Relaxed structures from a DFT study of Zr(NMe2)4 adsorbed on β-Si3N4(0001) with 6.0 F and 6.0 NH per nm²

They can include metastable forms and reference structures, such as a clean host or a free molecule. Learned potentials proposed many of the starting structures, and made any amorphous part.

A slab (C8F9H51N64Si45Zr), relaxed in r2SCAN+rVV10 with the first 60 atoms held:
178
Lattice="13.1581 0 0 -6.5791 11.3953 0 0 0 32" pbc="T T F"
H 10.907 0.976 5
H 6.859 1.361 5
H 1.971 1.461 5
H 4.328 4.775 5
H 0.28 5.159 5
H 8.55 5.26 5
H -2.251 8.573 5
H 6.859 8.957 5
H 1.971 9.058 5
H 4.546 1.866 5.36
H -0.657 2.727 5.36
H 9.268 3.005 5.359
H -2.033 5.664 5.36
H 5.922 6.525 5.36
H 2.689 6.803 5.359
H 4.546 9.463 5.36
H -0.657 10.323 5.36
H -3.89 10.602 5.359
N 8.772 0 6.197
Si 10.487 0.212 6.197
Si 7.731 1.379 6.197
Si 1.52 2.207 6.197
N -0.203 2.392 6.197
N 4.609 2.426 6.197
N 8.752 2.779 6.197
N 2.193 3.798 6.197
Si 3.908 4.011 6.197
Si 1.152 5.177 6.197
Si 8.099 6.006 6.197
N -1.97 6.225 6.197
N 6.376 6.191 6.197
N 2.173 6.577 6.197
N -4.386 7.597 6.197
Si -2.672 7.809 6.197
Si 7.731 8.975 6.197
Si 1.52 9.804 6.197
N -0.203 9.989 6.197
N 4.609 10.023 6.197
N -4.406 10.375 6.197
N 4.386 0 7.649
N 10.985 1.02 7.649
N 1.97 1.372 7.649
N 6.782 1.406 7.649
Si 5.059 1.591 7.649
Si -1.152 2.42 7.649
Si 9.251 3.586 7.649
N -2.193 3.799 7.649
N 4.406 4.818 7.649
N 0.203 5.205 7.649
N 8.549 5.171 7.649
Si -1.52 5.389 7.649
Si 5.427 6.218 7.649
Si 2.672 7.384 7.649
N 4.386 7.597 7.649
N -2.173 8.617 7.649
N 1.97 8.969 7.649
N 6.782 9.003 7.649
Si 5.059 9.188 7.649
Si -1.152 10.017 7.649
Si -3.908 11.183 7.649
N 8.772 0 9.104
Si 10.489 0.202 9.092
Si 7.739 1.386 9.092
Si 1.507 2.211 9.092
N -0.221 2.387 9.105
N 4.621 2.414 9.104
N 8.756 2.794 9.104
N 2.193 3.798 9.108
Si 3.91 3.998 9.092
Si 1.161 5.186 9.092
Si 8.088 6.009 9.093
N -1.957 6.215 9.104
N 6.36 6.183 9.104
N 2.178 6.593 9.105
N -4.386 7.597 9.105
Si -2.669 7.798 9.092
Si 7.739 8.983 9.092
Si 1.509 9.807 9.093
N -0.219 9.985 9.105
N 4.62 10.012 9.104
N -4.404 10.392 9.104
N 10.952 1.026 10.537
N 1.988 1.4 10.536
N 6.792 1.376 10.537
N 4.372 4.82 10.536
N 0.219 5.175 10.536
N 8.572 5.196 10.537
N -2.209 8.624 10.536
N 1.991 8.993 10.537
N 6.793 8.97 10.536
Si 5.075 1.588 10.572
Si -1.163 2.407 10.575
Si 9.246 3.604 10.57
Si -1.499 5.389 10.57
Si 5.416 6.201 10.57
Si 2.666 7.4 10.574
Si 5.076 9.182 10.569
Si -1.165 10.004 10.569
Si -3.918 11.201 10.57
N 4.383 0 10.672
N -2.192 3.801 10.672
N 4.387 7.594 10.671
N 4.603 2.491 11.947
N 8.694 2.745 11.945
N 6.44 6.157 11.944
N -1.976 6.297 11.942
N 2.121 6.54 11.95
N -0.145 9.954 11.945
N 4.608 10.089 11.944
N -4.468 10.336 11.943
Si 10.464 0.224 11.979
Si 7.731 1.354 11.979
Si 1.536 2.219 11.982
N -0.146 2.361 11.95
Si 3.886 4.021 11.981
Si 1.152 5.157 11.983
Si 8.126 6.016 11.982
Si -2.696 7.828 11.981
Si 7.725 8.947 11.981
Si 1.541 9.816 11.979
N 8.771 0 12.128
N -4.387 7.597 12.138
N 2.191 3.798 12.17
H 4.551 1.959 12.809
H -0.571 2.667 12.82
H 9.144 3.022 12.809
H -1.963 5.766 12.804
H 5.973 6.414 12.805
H 2.595 6.762 12.819
H 4.625 9.562 12.809
H -0.611 10.199 12.81
H -4.013 10.612 12.805
F 2.048 1.362 13.224
F 4.378 4.881 13.227
F 0.149 5.15 13.217
F 10.923 1.052 13.26
F 6.782 1.337 13.26
F 8.622 5.197 13.257
F -2.234 8.668 13.257
F 6.767 8.927 13.257
F 2.031 9.004 13.259
H 4.79 0.867 14.619
H 11.421 2.98 14.632
H 3.391 7.546 14.734
H -0.122 0.926 14.944
H 5.736 3.283 14.918
H 0.874 7.233 14.95
H -1.113 4.56 15.119
H 3.144 0.575 15.2
H 4.44 6.199 15.191
N 0.265 2.985 15.336
C 4.057 1.134 15.397
N 3.803 2.556 15.444
C -1.087 3.497 15.356
N 2.383 5.799 15.384
C 3.509 6.706 15.438
C 0.288 1.584 15.723
C 1.16 6.507 15.724
C 5.019 3.291 15.75
Zr 2.154 3.756 15.751
H 0.317 5.813 15.818
H 1.316 1.246 15.907
H 4.794 4.342 15.969
H 4.48 0.773 16.347
H -1.56 3.355 16.341
H 3.621 7.159 16.436
H 5.527 2.882 16.636
H -0.274 1.409 16.653
H 1.248 7.048 16.68
N 2.1 3.629 17.81
H 0.268 4.67 17.848
H 3.844 2.522 18.163
C 0.99 4.213 18.531
C 3.029 2.993 18.713
H 0.446 3.457 19.119
H 1.317 4.995 19.234
H 2.536 2.213 19.315
H 3.469 3.711 19.424

A slab (C8F9H51N64Si45Zr), relaxed in r2SCAN+rVV10 with the first 60 atoms held:
178
Lattice="13.1581 0 0 -6.5791 11.3953 0 0 0 32" pbc="T T F"
H 10.907 0.976 5
H 6.859 1.361 5
H 1.971 1.461 5
H 4.328 4.775 5
H 0.28 5.159 5
H 8.55 5.26 5
H -2.251 8.573 5
H 6.859 8.957 5
H 1.971 9.058 5
H 4.546 1.866 5.36
H -0.657 2.727 5.36
H 9.268 3.005 5.359
H -2.033 5.664 5.36
H 5.922 6.525 5.36
H 2.689 6.803 5.359
H 4.546 9.463 5.36
H -0.657 10.323 5.36
H -3.89 10.602 5.359
N 8.772 0 6.197
Si 10.487 0.212 6.197
Si 7.731 1.379 6.197
Si 1.52 2.207 6.197
N -0.203 2.392 6.197
N 4.609 2.426 6.197
N 8.752 2.779 6.197
N 2.193 3.798 6.197
Si 3.908 4.011 6.197
Si 1.152 5.177 6.197
Si 8.099 6.006 6.197
N -1.97 6.225 6.197
N 6.376 6.191 6.197
N 2.173 6.577 6.197
N -4.386 7.597 6.197
Si -2.672 7.809 6.197
Si 7.731 8.975 6.197
Si 1.52 9.804 6.197
N -0.203 9.989 6.197
N 4.609 10.023 6.197
N -4.406 10.375 6.197
N 4.386 0 7.649
N 10.985 1.02 7.649
N 1.97 1.372 7.649
N 6.782 1.406 7.649
Si 5.059 1.591 7.649
Si -1.152 2.42 7.649
Si 9.251 3.586 7.649
N -2.193 3.799 7.649
N 4.406 4.818 7.649
N 0.203 5.205 7.649
N 8.549 5.171 7.649
Si -1.52 5.389 7.649
Si 5.427 6.218 7.649
Si 2.672 7.384 7.649
N 4.386 7.597 7.649
N -2.173 8.617 7.649
N 1.97 8.969 7.649
N 6.782 9.003 7.649
Si 5.059 9.188 7.649
Si -1.152 10.017 7.649
Si -3.908 11.183 7.649
N 8.773 0.001 9.105
Si 10.489 0.203 9.092
Si 7.739 1.386 9.093
Si 1.51 2.211 9.092
N -0.219 2.388 9.104
N 4.621 2.416 9.104
N 8.756 2.795 9.105
N 2.193 3.799 9.104
Si 3.909 4 9.092
Si 1.159 5.184 9.094
Si 8.087 6.01 9.093
N -1.958 6.214 9.105
N 6.359 6.185 9.105
N 2.176 6.593 9.106
N 8.77 7.597 9.103
Si -2.671 7.798 9.09
Si 7.737 8.983 9.093
Si 1.511 9.808 9.091
N -0.217 9.983 9.102
N 4.621 10.013 9.104
N -4.405 10.392 9.103
N 10.952 1.029 10.536
N 1.996 1.399 10.536
N 6.793 1.37 10.537
N 4.371 4.826 10.536
N 0.214 5.169 10.539
N 8.572 5.198 10.538
N -2.212 8.626 10.531
N 1.997 8.997 10.535
N 6.79 8.971 10.536
Si 5.076 1.584 10.568
Si -1.161 2.409 10.572
Si 9.243 3.604 10.572
Si -1.502 5.392 10.575
Si 5.416 6.206 10.572
Si 2.663 7.401 10.574
Si 5.074 9.187 10.572
Si -1.163 10.001 10.566
Si -3.915 11.199 10.569
N -2.193 3.802 10.678
N 4.384 7.597 10.674
N -2.193 11.392 10.668
N -0.138 2.356 11.945
N 4.608 2.49 11.941
N 8.685 2.747 11.946
N 6.435 6.156 11.947
N -1.962 6.31 11.95
N -0.142 9.945 11.94
N 4.607 10.096 11.948
N -4.472 10.343 11.944
Si 10.464 0.232 11.98
Si 7.725 1.353 11.983
Si 1.55 2.219 11.982
Si 3.892 4.022 11.979
Si 1.149 5.149 11.984
Si 8.12 6.018 11.982
N 2.101 6.548 11.952
Si -2.702 7.834 11.976
Si 7.724 8.951 11.981
Si 1.545 9.818 11.977
N 8.771 0.003 12.137
N 2.198 3.801 12.136
N 8.767 7.598 12.13
H 4.642 1.971 12.809
H -0.602 2.602 12.81
H 9.125 3.031 12.813
H -1.943 5.786 12.816
H 5.968 6.409 12.811
H 2.52 6.848 12.825
H 4.597 9.555 12.806
H -0.61 10.176 12.808
H -4.023 10.619 12.808
F 10.922 1.085 13.247
F -2.264 8.704 13.239
F 6.768 1.331 13.258
F 2.046 1.4 13.256
F 4.38 4.844 13.251
F 0.186 5.114 13.256
F 8.624 5.2 13.255
F 6.772 8.933 13.258
F 2.05 9.002 13.251
H 4.281 7.471 13.928
H -0.092 7.808 14.254
H -0.376 10.312 14.8
H 2.749 5.549 15.009
C 4.509 7.708 14.986
H 4.741 8.776 15.038
H 2.829 10.531 15.079
H 5.437 7.166 15.233
C -0.128 7.656 15.342
H 0.457 6.757 15.562
H -1.175 7.442 15.609
H 4.29 11.355 15.65
H 9.278 0.723 15.834
C 3.17 5.952 15.944
N 3.432 7.375 15.878
C -0.387 9.992 15.856
C 3.235 11.158 15.888
N 0.385 8.794 16.074
H -1.442 9.853 16.134
H 4.084 5.377 16.154
H 0.012 10.822 16.446
H 2.454 5.734 16.744
Zr 2.223 8.653 16.985
N 3.07 10.508 17.172
H 11.21 0.138 18.161
H 9.609 0.871 18.342
C 3.56 11.305 18.269
N 1.92 7.782 18.816
H -0.148 7.52 18.927
H 4.019 7.854 18.964
H 3.421 10.775 19.214
C 0.751 7.29 19.502
C 3.149 7.488 19.525
H 0.794 6.2 19.651
H 3.293 6.406 19.674
H 0.642 7.745 20.498
H 3.178 7.965 20.515

A slab (C8F9H51N64Si45Zr), relaxed in r2SCAN+rVV10 with the first 60 atoms held:
178
Lattice="13.1581 0 0 -6.5791 11.3953 0 0 0 32" pbc="T T F"
H 10.907 0.976 5
H 6.859 1.361 5
H 1.971 1.461 5
H 4.328 4.775 5
H 0.28 5.159 5
H 8.55 5.26 5
H -2.251 8.573 5
H 6.859 8.957 5
H 1.971 9.058 5
H 4.546 1.866 5.36
H -0.657 2.727 5.36
H 9.268 3.005 5.359
H -2.033 5.664 5.36
H 5.922 6.525 5.36
H 2.689 6.803 5.359
H 4.546 9.463 5.36
H -0.657 10.323 5.36
H -3.89 10.602 5.359
N 8.772 0 6.197
Si 10.487 0.212 6.197
Si 7.731 1.379 6.197
Si 1.52 2.207 6.197
N -0.203 2.392 6.197
N 4.609 2.426 6.197
N 8.752 2.779 6.197
N 2.193 3.798 6.197
Si 3.908 4.011 6.197
Si 1.152 5.177 6.197
Si 8.099 6.006 6.197
N -1.97 6.225 6.197
N 6.376 6.191 6.197
N 2.173 6.577 6.197
N -4.386 7.597 6.197
Si -2.672 7.809 6.197
Si 7.731 8.975 6.197
Si 1.52 9.804 6.197
N -0.203 9.989 6.197
N 4.609 10.023 6.197
N -4.406 10.375 6.197
N 4.386 0 7.649
N 10.985 1.02 7.649
N 1.97 1.372 7.649
N 6.782 1.406 7.649
Si 5.059 1.591 7.649
Si -1.152 2.42 7.649
Si 9.251 3.586 7.649
N -2.193 3.799 7.649
N 4.406 4.818 7.649
N 0.203 5.205 7.649
N 8.549 5.171 7.649
Si -1.52 5.389 7.649
Si 5.427 6.218 7.649
Si 2.672 7.384 7.649
N 4.386 7.597 7.649
N -2.173 8.617 7.649
N 1.97 8.969 7.649
N 6.782 9.003 7.649
Si 5.059 9.188 7.649
Si -1.152 10.017 7.649
Si -3.908 11.183 7.649
N 8.772 0 9.104
Si 10.488 0.202 9.092
Si 7.738 1.385 9.092
Si 1.51 2.21 9.092
N -0.218 2.387 9.103
N 4.621 2.415 9.105
N 8.755 2.794 9.103
N 2.193 3.798 9.103
Si 3.91 4 9.093
Si 1.161 5.184 9.091
Si 8.089 6.011 9.091
N -1.959 6.215 9.103
N 6.36 6.187 9.105
N 2.177 6.593 9.105
N -4.386 7.598 9.105
Si -2.67 7.8 9.093
Si 7.739 8.984 9.093
Si 1.509 9.807 9.092
N -0.219 9.983 9.106
N 4.621 10.012 9.105
N -4.403 10.392 9.105
N 10.949 1.03 10.535
N 1.994 1.396 10.535
N 6.793 1.372 10.537
N 4.372 4.827 10.536
N 0.213 5.171 10.532
N 8.573 5.198 10.534
N -2.207 8.623 10.538
N 1.995 8.996 10.536
N 6.793 8.971 10.538
Si 5.076 1.588 10.572
Si -1.164 2.407 10.568
Si 9.244 3.603 10.568
Si -1.503 5.388 10.568
Si 5.418 6.205 10.572
Si 2.663 7.4 10.573
Si 5.076 9.187 10.572
Si -1.161 10.001 10.575
Si -3.913 11.197 10.574
N -2.194 3.8 10.669
N 4.385 7.596 10.679
N -2.192 11.394 10.675
N -0.143 2.356 11.94
N 4.613 2.499 11.947
N 8.69 2.745 11.942
N 6.44 6.148 11.948
N -1.969 6.295 11.944
N 2.098 6.545 11.949
N 4.611 10.1 11.945
Si 10.464 0.234 11.98
Si 7.727 1.355 11.981
Si 1.543 2.221 11.975
Si 3.888 4.027 11.98
Si 1.146 5.144 11.975
Si 8.127 6.015 11.98
Si -2.695 7.824 11.982
Si 7.727 8.949 11.983
Si 1.548 9.818 11.98
N -0.139 9.946 11.951
N -4.465 10.338 11.951
N 8.772 0.004 12.133
N 2.196 3.799 12.124
N 8.77 7.596 12.138
H 4.618 1.967 12.81
H -0.606 2.601 12.807
H 9.129 3.03 12.809
H -1.96 5.763 12.806
H 5.976 6.397 12.813
H 2.551 6.816 12.813
H 4.63 9.575 12.81
H -0.608 10.189 12.818
H -3.984 10.577 12.812
F 0.177 5.088 13.241
F 8.64 5.187 13.244
F 6.757 8.93 13.249
F 2.069 9.003 13.249
F 10.924 1.075 13.254
F 6.777 1.342 13.259
F 2.032 1.414 13.255
F 4.341 4.872 13.255
F -2.231 8.668 13.252
H 4.156 0.132 13.797
H 0.268 7.562 14.297
C 4.439 0.058 14.864
H -1.156 6.711 14.893
H -1.115 11.075 14.897
H -4.974 11.214 15.045
H 7.656 6.65 15.06
C -0.255 7.246 15.21
H 4.453 1.088 15.255
H 7.555 8.322 15.624
N -3.01 10.597 15.625
H 0.391 6.519 15.727
H 9.657 5.255 15.841
H 1.193 9.452 15.778
C 7.866 7.315 15.911
C -4.315 11.155 15.921
N -0.601 8.365 16.055
H 2.341 0.773 16.343
N -3.895 7.296 16.273
Zr -2.544 8.822 16.557
C 0.564 9.04 16.581
C -3.44 5.98 16.668
H 7.227 6.983 16.744
H -4.824 10.534 16.669
H -2.392 6.011 16.995
H 1.198 8.364 17.177
H 0.27 9.868 17.232
H 9.129 5.574 17.505
H -1.736 11.198 18.209
N -2.601 9.317 18.561
C -2.083 10.579 19.042
H -3.512 7.56 19.258
C -3.121 8.507 19.639
H -2.852 11.155 19.58
H -1.238 10.442 19.734
H -3.94 9.014 20.172
H -2.347 8.274 20.387

A slab (C8F9H51N64Si45Zr), relaxed in r2SCAN+rVV10 with the first 60 atoms held:
178
Lattice="13.1581 0 0 -6.5791 11.3953 0 0 0 32" pbc="T T F"
H 10.907 0.976 5
H 6.859 1.361 5
H 1.971 1.461 5
H 4.328 4.775 5
H 0.28 5.159 5
H 8.55 5.26 5
H -2.251 8.573 5
H 6.859 8.957 5
H 1.971 9.058 5
H 4.546 1.866 5.36
H -0.657 2.727 5.36
H 9.268 3.005 5.359
H -2.033 5.664 5.36
H 5.922 6.525 5.36
H 2.689 6.803 5.359
H 4.546 9.463 5.36
H -0.657 10.323 5.36
H -3.89 10.602 5.359
N 8.772 0 6.197
Si 10.487 0.212 6.197
Si 7.731 1.379 6.197
Si 1.52 2.207 6.197
N -0.203 2.392 6.197
N 4.609 2.426 6.197
N 8.752 2.779 6.197
N 2.193 3.798 6.197
Si 3.908 4.011 6.197
Si 1.152 5.177 6.197
Si 8.099 6.006 6.197
N -1.97 6.225 6.197
N 6.376 6.191 6.197
N 2.173 6.577 6.197
N -4.386 7.597 6.197
Si -2.672 7.809 6.197
Si 7.731 8.975 6.197
Si 1.52 9.804 6.197
N -0.203 9.989 6.197
N 4.609 10.023 6.197
N -4.406 10.375 6.197
N 4.386 0 7.649
N 10.985 1.02 7.649
N 1.97 1.372 7.649
N 6.782 1.406 7.649
Si 5.059 1.591 7.649
Si -1.152 2.42 7.649
Si 9.251 3.586 7.649
N -2.193 3.799 7.649
N 4.406 4.818 7.649
N 0.203 5.205 7.649
N 8.549 5.171 7.649
Si -1.52 5.389 7.649
Si 5.427 6.218 7.649
Si 2.672 7.384 7.649
N 4.386 7.597 7.649
N -2.173 8.617 7.649
N 1.97 8.969 7.649
N 6.782 9.003 7.649
Si 5.059 9.188 7.649
Si -1.152 10.017 7.649
Si -3.908 11.183 7.649
N 8.771 0 9.104
Si 10.488 0.202 9.092
Si 7.738 1.385 9.092
Si 1.51 2.21 9.091
N -0.218 2.387 9.103
N 4.621 2.415 9.105
N 8.754 2.794 9.103
N 2.193 3.798 9.103
Si 3.91 4 9.093
Si 1.16 5.184 9.091
Si 8.088 6.011 9.091
N -1.959 6.215 9.103
N 6.36 6.187 9.105
N 2.177 6.593 9.105
N -4.386 7.598 9.105
Si -2.67 7.8 9.093
Si 7.738 8.983 9.093
Si 1.509 9.807 9.092
N -0.219 9.983 9.106
N 4.621 10.012 9.105
N -4.403 10.392 9.105
N 10.948 1.029 10.535
N 1.994 1.396 10.535
N 6.792 1.371 10.537
N 4.372 4.826 10.536
N 0.212 5.171 10.531
N 8.573 5.197 10.534
N -2.207 8.623 10.538
N 1.994 8.996 10.537
N 6.792 8.97 10.538
Si 5.076 1.588 10.572
Si -1.164 2.407 10.568
Si 9.243 3.603 10.568
Si -1.503 5.387 10.567
Si 5.418 6.204 10.573
Si 2.662 7.4 10.574
Si 5.075 9.186 10.572
Si -1.161 10.001 10.575
Si -3.914 11.197 10.574
N -2.194 3.799 10.67
N 4.385 7.596 10.679
N -2.192 11.394 10.674
N -0.143 2.356 11.94
N 4.613 2.498 11.947
N 8.689 2.745 11.943
N 6.439 6.148 11.948
N -1.969 6.294 11.944
N 2.097 6.545 11.949
N 4.61 10.1 11.945
Si 10.463 0.233 11.98
Si 7.726 1.354 11.982
Si 1.543 2.222 11.974
Si 3.888 4.027 11.981
Si 1.145 5.144 11.975
Si 8.127 6.015 11.98
Si -2.695 7.823 11.982
Si 7.727 8.948 11.982
Si 1.547 9.818 11.981
N -0.141 9.946 11.952
N -4.466 10.338 11.95
N 8.771 0.003 12.133
N 2.195 3.8 12.124
N 8.771 7.596 12.137
H 4.615 1.965 12.809
H -0.606 2.602 12.806
H 9.128 3.029 12.809
H -1.962 5.761 12.805
H 5.976 6.399 12.813
H 2.55 6.816 12.814
H 4.631 9.575 12.811
H -0.61 10.19 12.818
H -3.985 10.577 12.812
F 0.177 5.087 13.241
F 8.643 5.186 13.242
F 6.758 8.93 13.249
F 10.923 1.075 13.254
F 6.774 1.339 13.259
F 2.033 1.415 13.255
F 4.341 4.872 13.255
F -2.23 8.664 13.253
F 2.065 9.003 13.251
H 4.142 0.102 13.782
H 0.264 7.551 14.322
C 4.4 0.033 14.854
H -1.166 6.69 14.89
H -1.149 11.065 14.911
H -5.015 11.142 14.973
H 7.613 6.588 15.053
H 4.39 1.064 15.244
C -0.275 7.228 15.225
H 7.505 8.262 15.608
N -3.052 10.56 15.598
H 9.636 5.216 15.813
H 0.366 6.503 15.751
H 1.154 9.434 15.817
C 7.826 7.26 15.898
C -4.372 11.097 15.863
N -0.64 8.343 16.067
N -3.933 7.253 16.249
H 2.256 0.717 16.282
Zr -2.592 8.789 16.541
C 9.694 5.94 16.64
C 0.512 9.024 16.611
H -4.889 10.47 16.602
H 7.196 6.929 16.738
H -2.415 5.98 16.964
H 1.137 8.354 17.222
H 0.203 9.855 17.252
H 9.112 5.528 17.479
H -1.82 11.175 18.212
N -2.674 9.285 18.544
C -2.17 10.547 19.038
H -3.581 7.519 19.223
C -3.199 8.466 19.613
H -2.947 11.114 19.574
H -1.329 10.412 19.736
H -4.026 8.965 20.142
H -2.43 8.233 20.366

A slab (C8F9H51N64Si45Zr), relaxed in r2SCAN+rVV10 with the first 60 atoms held:
178
Lattice="13.1581 0 0 -6.5791 11.3953 0 0 0 32" pbc="T T F"
H 10.907 0.976 5
H 6.859 1.361 5
H 1.971 1.461 5
H 4.328 4.775 5
H 0.28 5.159 5
H 8.55 5.26 5
H -2.251 8.573 5
H 6.859 8.957 5
H 1.971 9.058 5
H 4.546 1.866 5.36
H -0.657 2.727 5.36
H 9.268 3.005 5.359
H -2.033 5.664 5.36
H 5.922 6.525 5.36
H 2.689 6.803 5.359
H 4.546 9.463 5.36
H -0.657 10.323 5.36
H -3.89 10.602 5.359
N 8.772 0 6.197
Si 10.487 0.212 6.197
Si 7.731 1.379 6.197
Si 1.52 2.207 6.197
N -0.203 2.392 6.197
N 4.609 2.426 6.197
N 8.752 2.779 6.197
N 2.193 3.798 6.197
Si 3.908 4.011 6.197
Si 1.152 5.177 6.197
Si 8.099 6.006 6.197
N -1.97 6.225 6.197
N 6.376 6.191 6.197
N 2.173 6.577 6.197
N -4.386 7.597 6.197
Si -2.672 7.809 6.197
Si 7.731 8.975 6.197
Si 1.52 9.804 6.197
N -0.203 9.989 6.197
N 4.609 10.023 6.197
N -4.406 10.375 6.197
N 4.386 0 7.649
N 10.985 1.02 7.649
N 1.97 1.372 7.649
N 6.782 1.406 7.649
Si 5.059 1.591 7.649
Si -1.152 2.42 7.649
Si 9.251 3.586 7.649
N -2.193 3.799 7.649
N 4.406 4.818 7.649
N 0.203 5.205 7.649
N 8.549 5.171 7.649
Si -1.52 5.389 7.649
Si 5.427 6.218 7.649
Si 2.672 7.384 7.649
N 4.386 7.597 7.649
N -2.173 8.617 7.649
N 1.97 8.969 7.649
N 6.782 9.003 7.649
Si 5.059 9.188 7.649
Si -1.152 10.017 7.649
Si -3.908 11.183 7.649
Si 10.484 0.198 9.09
Si 7.737 1.386 9.094
Si 1.512 2.212 9.088
N -0.214 2.383 9.1
N 4.622 2.417 9.102
N 8.754 2.793 9.101
N 2.197 3.799 9.105
Si 3.914 4 9.093
Si 1.164 5.185 9.088
Si 8.092 6.016 9.092
N -1.957 6.214 9.098
N 6.361 6.192 9.104
N 2.177 6.596 9.108
N -4.382 7.603 9.109
Si -2.66 7.805 9.117
Si 7.74 8.985 9.093
Si 1.501 9.807 9.093
N -0.224 9.979 9.105
N 4.617 10.009 9.105
N -4.405 10.394 9.1
N 2.189 11.394 9.106
N 10.955 1.019 10.534
N 1.987 1.395 10.539
N 6.796 1.387 10.542
N 4.378 4.821 10.541
N 0.217 5.165 10.529
N 8.572 5.199 10.533
Si -1.505 5.372 10.549
N 1.976 8.998 10.546
N 6.796 8.993 10.541
N 4.387 0 10.642
Si 5.078 1.586 10.567
Si -1.168 2.399 10.555
Si 9.243 3.608 10.562
N 10.965 3.785 10.645
Si 5.418 6.206 10.573
Si 2.66 7.408 10.575
N -2.185 8.601 10.585
Si 5.078 9.19 10.575
Si -1.169 9.998 10.578
Si -3.907 11.197 10.563
N 4.384 7.6 10.682
N -0.15 2.364 11.936
N 4.602 2.48 11.948
N 8.7 2.757 11.942
N -1.989 6.242 11.92
N 6.445 6.161 11.943
Si 10.465 0.235 11.982
Si 7.731 1.372 11.987
Si 1.532 2.234 11.959
Si 3.897 4.013 11.983
Si 1.148 5.145 11.97
Si 8.136 6.032 11.976
N 2.096 6.547 11.951
Si 7.747 8.961 11.976
Si 1.535 9.841 11.983
N -0.147 10.013 11.952
N 4.607 10.099 11.951
N -4.441 10.351 11.951
N 8.775 0.017 12.14
N 2.198 3.797 12.132
N -4.38 7.609 12.127
Si -2.659 7.8 12.076
H -3.811 10.52 12.733
H 4.577 1.896 12.782
H -0.618 2.647 12.788
H 9.128 3.056 12.809
H -1.938 5.71 12.78
H 5.986 6.427 12.804
H 2.576 6.798 12.806
H 4.595 9.56 12.808
H -0.628 10.379 12.771
F 4.344 4.882 13.245
F 0.187 5.103 13.247
F 10.928 1.085 13.253
F 1.967 1.43 13.295
F 6.804 1.376 13.281
F 8.624 5.212 13.258
H -0.19 7.722 13.339
F 6.78 8.937 13.252
F 2.05 9.016 13.252
N -2.165 8.422 13.591
F 4.237 0.2 13.848
C -0.865 8.042 14.128
H -4.035 9.112 14.333
C -3.087 8.704 14.677
H -0.4 8.883 14.655
H 0.086 1.281 14.801
H -0.964 7.214 14.845
H 6.179 10.984 14.751
H 2.303 4.656 14.971
H 1.208 3.281 15.142
H -3.318 7.802 15.264
C 0.042 0.365 15.39
Zr 3.166 0.854 15.411
H -2.636 9.432 15.361
C 2.068 3.781 15.593
H -0.411 11.118 15.607
N 3.202 2.888 15.7
H 4.65 4.427 15.664
N -5.224 11.374 15.869
H 12.509 0.544 16.226
H 7.404 9.344 16.157
H 5.204 2.892 16.348
C 4.35 3.568 16.277
H 1.755 4.154 16.58
C -5.32 10.192 16.708
C -0.694 11.163 16.661
N 4.517 0.207 16.79
H -4.337 9.886 17.073
H -0.541 10.167 17.103
H 6.579 0.457 17.166
H 4.128 3.942 17.288
H -5.962 10.374 17.583
C 4.1 0.377 18.168
H 3.067 0.744 18.219
H 4.734 1.104 18.696
H -2.442 10.826 18.728
